Relaxed surfaces of AlTa2 (I4/mcm)

Miller indices refer to the conventional cell with roughly a = 6.3 Å, c = 5.2 Å. A slab's termination, or an adsorbate's site, needn't be the most stable one. Unless it was free, the lattice is the bulk crystal's, which may come from another functional.

A (310) slab (12 Al and 24 Ta atoms), relaxed in r2SCAN:
36
Lattice="5.1093 0 0 -2.5546 10.0145 0 0 0 26.9173" pbc="T T F"
Al 2.553 8.306 8.018
Ta 0 1.546 8.318
Ta 0 6.533 8.642
Al 1.257 4.03 8.915
Al 3.853 4.029 8.917
Ta 0 9.208 9.076
Ta 2.554 1.774 9.643
Ta 2.554 6.225 9.748
Ta 2.555 9.945 10.293
Ta 0 2.53 11.011
Ta 0 5.424 11.16
Al -1.243 7.878 11.352
Al 1.243 7.878 11.352
Ta 2.554 3.857 11.657
Ta 2.555 0.199 11.851
Ta 2.555 6.232 13.14
Ta 2.555 9.526 13.237
Al 1.275 2.002 13.459
Al 3.834 2.003 13.458
Ta 0 4.495 13.68
Ta 0 7.789 13.777
Ta 2.554 3.806 15.067
Ta 2.555 0.149 15.26
Al -1.311 6.142 15.565
Al 1.312 6.142 15.565
Ta 2.555 8.596 15.758
Ta 0 1.476 15.907
Ta 0 4.076 16.624
Ta 0.001 7.795 17.169
Ta 2.555 2.232 17.275
Ta 2.555 4.812 17.842
Al -1.298 9.991 18.001
Al 1.298 9.991 18.002
Ta 2.555 7.488 18.275
Ta 0 2.459 18.6
Al 0.001 5.714 18.9

A (112) slab (10 Al and 20 Ta atoms), relaxed in r2SCAN:
30
Lattice="5.156 0 0 0 8.9572 0 0 0 25.1664" pbc="T T F"
Al 2.093 4.534 7.84
Al 2.093 8.902 7.84
Ta 0.586 2.239 7.951
Ta 4.7 5.343 8.383
Ta 4.7 8.093 8.383
Ta 3.167 2.239 8.924
Ta 1.85 6.718 9.517
Ta 0.6 0.777 10.285
Ta 0.6 3.702 10.285
Al 3.146 4.509 10.353
Al 3.146 8.927 10.353
Ta 4.595 6.718 11.062
Ta 3.018 2.239 11.832
Al 4.43 0.041 12.583
Al 4.43 4.438 12.583
Ta 1.852 5.33 12.583
Ta 1.852 8.106 12.583
Ta 0.687 2.239 13.334
Ta 4.265 6.718 14.104
Al 0.558 4.509 14.813
Al 0.558 8.927 14.813
Ta 3.104 0.777 14.881
Ta 3.104 3.702 14.881
Ta 1.855 6.718 15.65
Ta 0.537 2.239 16.242
Ta 4.16 5.343 16.784
Ta 4.16 8.093 16.784
Ta 3.118 2.239 17.216
Al 1.611 4.534 17.326
Al 1.611 8.902 17.326

A (211) slab (10 Al and 20 Ta atoms), relaxed in r2SCAN:
30
Lattice="5.156 0 0 -1.3587 8.0234 0 0 0 26.0478" pbc="T T F"
Al 1.88 5.368 7.217
Ta 0.746 0.584 7.909
Ta 3.155 3.059 8.213
Ta -0.82 5.72 8.332
Al 0.588 3.37 8.406
Ta 1.898 7.749 8.504
Al 4.53 1.601 9.947
Ta 1.96 5.219 10.054
Ta -0.707 7.328 10.505
Ta 1.939 2.119 10.585
Ta 4.441 4.075 10.876
Al 1.876 7.764 11.173
Al 0.641 5.898 12.405
Ta 4.609 1.556 12.65
Ta 1.948 3.593 12.945
Ta 3.208 6.407 13.103
Ta 1.906 0.421 13.398
Al -0.641 4.102 13.643
Al 3.28 2.236 14.875
Ta 0.715 5.925 15.172
Ta 0.707 2.672 15.543
Ta 3.216 7.88 15.463
Ta 3.196 4.781 15.994
Al 1.985 0.376 16.1
Ta 3.258 2.25 17.544
Al -0.588 6.63 17.642
Ta 0.82 4.28 17.715
Ta 2.001 6.941 17.835
Ta 0.612 1.392 18.138
Al 3.276 4.632 18.831

A (213) slab (14 Al and 28 Ta atoms), relaxed in r2SCAN:
42
Lattice="5.156 0 0 -1.2658 13.6178 0 0 0 25.0292" pbc="T T F"
Al 0.726 12.849 7.597
Ta 0.575 1.625 7.928
Al 2.124 3.914 8.13
Ta 3.336 11.819 8.066
Ta -0.412 4.671 8.785
Ta 3.138 1.459 8.87
Al 2.113 8.343 8.9
Ta 0.519 10.547 9.203
Ta -0.432 7.417 9.312
Al 1.832 12.704 10.03
Ta -0.723 13.443 10.037
Ta 1.882 5.855 10.096
Ta 0.648 2.741 10.427
Ta 3.177 10.423 10.419
Al 3.193 3.541 10.602
Al 3.124 7.894 11.415
Ta 0.573 8.743 11.461
Ta 4.63 5.628 11.681
Ta 3.016 1.099 11.782
Ta 0.558 11.501 12.091
Al 3.125 12.4 12.239
Al 4.47 3.106 12.79
Ta 1.881 4.005 12.938
Ta 0.688 0.789 13.247
Ta 2.964 9.877 13.348
Ta 1.865 6.762 13.568
Al -0.685 7.612 13.615
Al -0.754 11.965 14.428
Ta 4.418 5.083 14.61
Ta 1.79 12.764 14.602
Ta 0.556 9.65 14.933
Ta 3.162 2.062 14.993
Al 0.606 2.802 14.999
Ta 2.871 8.089 15.717
Ta 1.919 4.959 15.826
Al 0.325 7.163 16.129
Ta 0.566 0.428 16.159
Ta 2.851 10.835 16.244
Al 0.315 11.592 16.899
Ta 4.258 3.686 16.963
Ta 3.129 0.263 17.101
Al 1.713 2.656 17.432

A (321) slab (14 Al and 28 Ta atoms), relaxed in r2SCAN:
42
Lattice="5.156 0 0 1.1728 11.9649 0 0 0 26.0081" pbc="T T F"
Al 3.191 8.775 7.437
Ta 3.211 3.805 7.8
Al 1.926 6.431 8.117
Ta 4.482 6.454 8.053
Ta 5.681 8.84 8.609
Ta 5.73 11.756 8.807
Al 0.655 4.279 8.942
Ta 3.111 10.773 9.221
Ta 1.835 1.848 9.431
Al 4.404 2.332 9.88
Ta 3.198 4.792 10.144
Ta 3.239 7.966 10.189
Ta 5.741 6.573 10.674
Al 3.213 0.293 11.048
Ta 5.659 9.915 11.049
Ta 0.613 0.668 11.674
Ta 0.654 3.79 11.748
Al 3.091 10.193 11.842
Ta 3.13 2.583 12.357
Ta 3.248 5.771 12.618
Al 1.865 8.12 12.605
Al 0.666 6.054 13.403
Ta 4.439 8.403 13.39
Ta 4.558 11.591 13.651
Al 4.596 3.98 14.166
Ta 0.746 1.541 14.334
Ta 1.878 10.384 14.26
Al 3.302 1.916 14.96
Ta 2.029 4.259 14.959
Ta 1.946 7.6 15.334
Ta 4.448 6.208 15.819
Ta 4.489 9.381 15.864
Al 3.283 11.842 16.128
Ta 4.68 0.361 16.577
Ta 4.577 3.4 16.787
Al 1.876 9.894 17.066
Ta 1.958 2.418 17.201
Ta 2.006 5.334 17.399
Al 5.762 7.743 17.891
Ta 3.205 7.72 17.955
Ta 4.476 10.369 18.208
Al 4.496 5.399 18.571

A (101) slab (8 Al and 16 Ta atoms), relaxed in r2SCAN:
24
Lattice="5.156 0 0 -1.2658 4.9982 0 0 0 29.561" pbc="T T F"
Al 0.784 3.457 7.551
Ta 3.422 2.386 7.683
Ta 0.556 0.719 8.403
Ta 3.184 0.234 9.438
Al 1.871 2.576 9.816
Ta -0.689 3.264 10.044
Ta 0.625 0.779 11.401
Al 3.191 1.572 11.793
Ta 1.798 3.871 12.196
Ta -0.615 3.247 13.455
Al 4.454 0.559 13.767
Ta 1.876 1.294 14.171
Ta 1.828 3.849 15.39
Al -0.75 4.584 15.794
Ta 4.319 1.896 16.106
Ta 1.907 1.271 17.365
Al 0.513 3.571 17.768
Ta 3.079 4.364 18.16
Ta 4.393 1.879 19.517
Al 1.833 2.567 19.745
Ta 0.52 4.909 20.123
Ta 3.148 4.424 21.158
Ta 0.282 2.757 21.878
Al 2.921 1.686 22.01

A (213) slab (14 Al and 28 Ta atoms), relaxed in r2SCAN:
42
Lattice="5.156 0 0 -1.2658 13.6178 0 0 0 24.3872" pbc="T T F"
Al -0.614 13.259 7.308
Al 0.878 4.22 7.812
Ta 3.235 0.675 7.862
Ta 1.237 11.269 7.991
Ta 3.484 3.377 8.242
Ta 4.463 6.442 8.318
Al 0.817 8.662 8.576
Ta 0.59 1.787 9.088
Ta 3.404 9.508 9.19
Ta 1.911 6.293 9.305
Ta 3.117 12.331 9.592
Al 0.523 13.119 9.715
Al 1.929 3.827 10.322
Ta 4.543 4.666 10.371
Ta 0.552 10.589 10.621
Ta 3.338 1.504 10.679
Ta -0.637 7.539 10.896
Al 1.91 8.314 11.088
Al 1.801 12.679 11.9
Ta -0.775 13.567 11.998
Ta 1.762 5.828 12.237
Ta 3.301 10.401 12.15
Ta 0.682 2.661 12.389
Al 3.262 3.549 12.487
Al 3.153 7.915 13.299
Ta 0.544 8.689 13.491
Ta 2.991 1.107 13.709
Ta 4.511 5.639 13.766
Ta 0.52 11.562 14.016
Al 3.134 12.402 14.065
Al 4.54 3.109 14.672
Ta 1.946 3.897 14.795
Ta 3.152 9.935 15.083
Ta 1.659 6.72 15.197
Ta 0.583 0.823 15.299
Al 4.246 7.567 15.811
Ta 0.6 9.787 16.069
Ta 1.579 12.851 16.146
Ta 3.826 4.96 16.396
Ta 3.094 1.936 16.526
Al -0.971 12.008 16.575
Al 0.521 2.969 17.079

A (201) slab (16 Al and 32 Ta atoms), relaxed in r2SCAN:
48
Lattice="6.3337 0 0 0 12.0223 0 0 0 24.6617" pbc="T T F"
Al 3.056 2.718 7.346
Al 0.111 8.729 7.346
Ta 5.444 0.94 7.762
Ta 4.057 6.951 7.762
Ta 5.076 4.366 7.955
Ta 4.425 10.377 7.955
Al 3.016 0.531 8.759
Al 0.15 6.542 8.759
Ta 2.318 4.871 8.905
Ta 0.849 10.882 8.905
Ta 0.952 2.195 9.22
Ta 2.215 8.206 9.22
Ta 4.121 2.778 10.007
Ta 5.379 8.789 10.007
Al 0.003 4.441 10.324
Al 3.164 10.453 10.324
Ta 5.265 0.043 10.456
Ta 4.236 6.054 10.456
Ta 2.198 0.716 11.422
Ta 0.969 6.727 11.422
Al 6.266 2.272 11.701
Al 3.234 8.283 11.701
Ta 2.173 3.813 11.769
Ta 0.994 9.824 11.769
Ta 5.34 4.529 12.892
Ta 4.161 10.54 12.892
Al 0.067 0.059 12.96
Al 3.099 6.07 12.96
Ta 4.136 1.615 13.24
Ta 5.364 7.626 13.24
Ta 1.069 2.288 14.206
Ta 2.098 8.299 14.206
Al 3.17 3.9 14.338
Al 6.331 9.912 14.338
Ta 0.955 5.564 14.655
Ta 2.212 11.575 14.655
Ta 5.382 0.136 15.442
Ta 4.119 6.147 15.442
Ta 5.485 3.471 15.756
Ta 4.016 9.482 15.756
Al 3.317 1.8 15.903
Al 6.183 7.811 15.903
Ta 1.909 3.976 16.707
Ta 1.258 9.987 16.707
Ta 0.89 1.391 16.9
Ta 2.277 7.402 16.9
Al 6.223 5.624 17.316
Al 3.278 11.635 17.316

A (323) slab (18 Al and 36 Ta atoms), relaxed in r2SCAN:
54
Lattice="8.1376 0 0 -0.8609 10.2992 0 0 0 25.3746" pbc="T T F"
Al 1.572 1.806 7.231
Al 3.248 8.201 7.786
Ta 3.947 0.679 7.888
Ta 1.493 5.953 7.899
Ta 3.052 3.848 8.163
Ta 0.906 9.516 8.305
Al 5.721 4.681 8.39
Ta 0.069 3.686 8.929
Al 8.034 0.967 9.045
Ta 5.609 8.981 9
Ta 7.371 6.723 9.269
Ta 5.642 2.124 9.49
Ta 4.227 6.54 9.729
Al 1.724 7.613 9.939
Ta 2.448 1.796 9.979
Ta 3.288 9.718 10.36
Al 4.114 3.972 10.562
Ta 1.639 5.032 10.669
Ta 0.1 9.534 11.028
Al 6.61 0.245 11.176
Ta 6.629 4.705 11.168
Ta 0.03 2.359 11.58
Ta 5.661 7.893 11.747
Al 0.065 6.904 11.819
Ta 5.069 2.15 12.329
Al 2.531 3.112 12.397
Ta 2.596 7.607 12.494
Ta 4.055 5.315 12.881
Ta 2.443 0.472 13.045
Al 4.121 9.809 12.978
Ta 0.991 5.028 13.628
Al 6.586 6.017 13.555
Ta 7.483 0.263 13.795
Al 0.902 2.377 14.199
Ta 0.023 8.216 14.206
Ta 6.552 3.388 14.346
Ta 5.012 7.89 14.706
Al 2.538 8.949 14.813
Ta 3.363 3.203 15.014
Ta 5.064 0.826 15.396
Al 4.927 5.308 15.435
Ta 2.425 6.381 15.645
Ta 1.871 0.498 15.885
Ta 7.418 6.198 16.106
Al 7.616 1.654 16.33
Ta 1.042 3.94 16.375
Ta 6.582 9.235 16.446
Al 0.93 8.241 16.985
Ta 5.745 3.405 17.07
Ta 3.599 9.073 17.211
Ta 3.565 1.943 17.487
Ta 5.158 6.968 17.476
Al 3.404 4.721 17.589
Al 5.94 0.816 18.143

A (312) slab (14 Al and 28 Ta atoms), relaxed in r2SCAN:
42
Lattice="5.156 0 0 -0.093 12.6102 0 0 0 25.9334" pbc="T T F"
Al 3.011 10.258 7.172
Ta 2.78 0.121 8.14
Ta 0.331 10.83 8.277
Ta 4.366 8.248 8.626
Al 4.543 2.357 8.693
Ta 2.04 5.817 8.841
Al 1.799 8.599 8.786
Ta 4.512 4.994 9.604
Ta 1.967 3.023 9.672
Ta 3.148 10.727 9.995
Ta 0.721 0.266 10.055
Al 3.304 0.844 10.582
Al 0.6 7.171 10.637
Ta 3.168 7.8 11.128
Ta 0.528 9.793 11.051
Ta 4.647 2.957 11.558
Ta 1.907 5.014 11.571
Al 4.49 5.637 12.231
Al 1.944 11.853 12.189
Ta 1.883 1.9 12.621
Ta 4.515 12.541 12.743
Ta 3.173 9.671 13.19
Ta 0.741 7.701 13.313
Al 3.291 3.964 13.702
Al 0.588 10.358 13.744
Ta 0.717 4.588 14.362
Ta 3.134 6.644 14.375
Ta 4.612 1.801 14.806
Ta 2.004 12.418 14.883
Al 2.025 2.43 15.297
Al 4.476 8.757 15.351
Ta 1.904 9.335 15.878
Ta 4.54 11.484 15.938
Ta 3.269 4.607 16.33
Ta 0.658 6.578 16.262
Al 0.825 1.002 17.148
Ta 0.585 3.784 17.092
Al 3.237 7.244 17.241
Ta 3.414 1.353 17.307
Ta 2.2 11.381 17.656
Ta 5.001 9.48 17.794
Al 4.677 11.953 18.761

A (312) slab (14 Al and 28 Ta atoms), relaxed in r2SCAN:
42
Lattice="5.156 0 0 -0.093 12.6102 0 0 0 25.5345" pbc="T T F"
Ta 2.99 2.954 7.596
Ta 0.779 1.175 7.839
Al 0.449 3.967 7.774
Al 3.149 10.33 7.781
Ta 3.242 0.276 8.65
Ta 0.434 10.895 8.835
Ta 4.421 8.214 9.188
Ta 1.984 5.768 9.312
Al 1.85 8.603 9.314
Al 4.514 2.45 9.666
Ta 1.912 2.988 10.106
Ta 4.535 5.112 10.092
Ta 0.694 0.289 10.634
Ta 3.219 10.705 10.588
Al 0.668 7.178 11.214
Al 3.287 0.838 11.258
Ta 0.559 9.771 11.6
Ta 3.227 7.837 11.684
Ta 1.898 4.988 12.106
Ta 4.655 2.981 12.284
Al 4.478 5.655 12.767
Al 1.944 11.813 12.768
Ta 1.86 1.876 13.251
Ta 4.524 12.48 13.429
Ta 0.707 7.697 13.934
Ta 3.195 9.632 13.851
Al 3.227 4.02 14.277
Al 0.598 10.29 14.321
Ta 0.665 4.569 14.901
Ta 3.203 6.763 14.946
Ta 4.603 1.87 15.428
Ta 1.886 12.356 15.443
Al 2.001 2.408 15.868
Al 4.572 8.865 16.221
Ta 4.438 11.7 16.223
Ta 2.001 9.254 16.347
Ta 0.832 6.573 16.7
Ta 3.273 4.582 16.885
Ta 0.58 3.683 17.696
Al 0.91 0.891 17.761
Al 3.273 7.138 17.753
Ta 3.524 1.904 17.938

A (332) slab (16 Al and 32 Ta atoms), relaxed in r2SCAN:
48
Lattice="8.8766 0 0 0 8.9572 0 0 0 24.0776" pbc="T T F"
Al 5.392 0.078 7.302
Al 5.392 4.401 7.302
Ta 1.37 5.459 7.72
Ta 6.852 6.718 7.718
Ta 1.37 7.977 7.72
Ta 4.051 6.718 7.786
Al 7.801 0.109 8.545
Al 7.801 4.369 8.545
Ta 3.28 0.734 8.901
Ta 0.613 2.239 8.854
Ta 3.28 3.744 8.901
Ta 6.164 2.239 9.069
Ta 5.537 5.273 9.99
Ta 5.537 8.162 9.99
Ta 2.585 6.718 10.079
Ta 8.297 6.718 10.106
Al 1.024 4.532 10.175
Al 1.024 8.903 10.175
Ta 4.688 2.239 11.232
Ta 7.692 0.845 11.273
Ta 7.692 3.634 11.273
Ta 1.677 2.239 11.472
Al 3.237 4.505 11.466
Al 3.237 8.931 11.466
Al 5.477 0.026 12.611
Al 5.477 4.452 12.611
Ta 7.038 6.718 12.605
Ta 1.023 5.323 12.804
Ta 4.026 6.718 12.845
Ta 1.023 8.113 12.804
Al 7.691 0.054 13.903
Al 7.691 4.425 13.903
Ta 0.418 2.239 13.971
Ta 6.13 2.239 13.999
Ta 3.177 0.795 14.088
Ta 3.177 3.684 14.088
Ta 2.551 6.718 15.009
Ta 5.435 5.213 15.177
Ta 8.102 6.718 15.224
Ta 5.435 8.223 15.177
Al 0.914 4.588 15.533
Al 0.914 8.848 15.533
Ta 4.663 2.239 16.292
Ta 7.345 0.98 16.357
Ta 1.862 2.239 16.36
Ta 7.345 3.498 16.357
Al 3.323 4.557 16.775
Al 3.323 8.879 16.775
